Relaxed point defects in BeCaO2 (P3121)

Each is one defect in a periodic cell, named by the atoms that it adds and removes. Nearby atoms may have rearranged, and its site needn't be the most stable one. Unless it was free, the lattice is the bulk crystal's, which may come from another functional.

One interstitial H atom (Be6Ca6HO12, net moment 1 μB), relaxed in r2SCAN with the lattice free:
25
Lattice="2.5241 -4.3719 0.0001 -0.0094 -8.7493 -0.0141 -0.0137 17.4802 -11.4517" pbc="T T T"
O 0.643 12.496 -10.787
Ca 1.589 5.955 -10.539
H 0.288 8.213 -10.54
O 1.457 10.051 -10.277
Be 2.202 8.785 -9.571
O 1.478 7.569 -8.778
Ca 1.63 2.886 -8.602
O 0.755 5.049 -8.422
Be 1.416 6.31 -7.653
O 0.317 1.856 -6.923
Ca 1.756 0.014 -6.712
O 0.319 6.891 -6.485
Be 1.406 2.455 -5.753
O 0.746 3.736 -5.029
Ca 1.631 -2.844 -4.813
O 1.432 1.218 -4.583
Be 2.212 0.005 -3.859
O 1.437 -1.207 -3.126
Ca 1.617 -5.895 -2.914
O 0.742 -3.728 -2.703
Be 1.392 -2.448 -1.96
O 0.28 -6.883 -1.204
Ca 1.716 -8.722 -1.025
O 0.27 -1.872 -0.834
Be 1.378 -6.263 -0.042
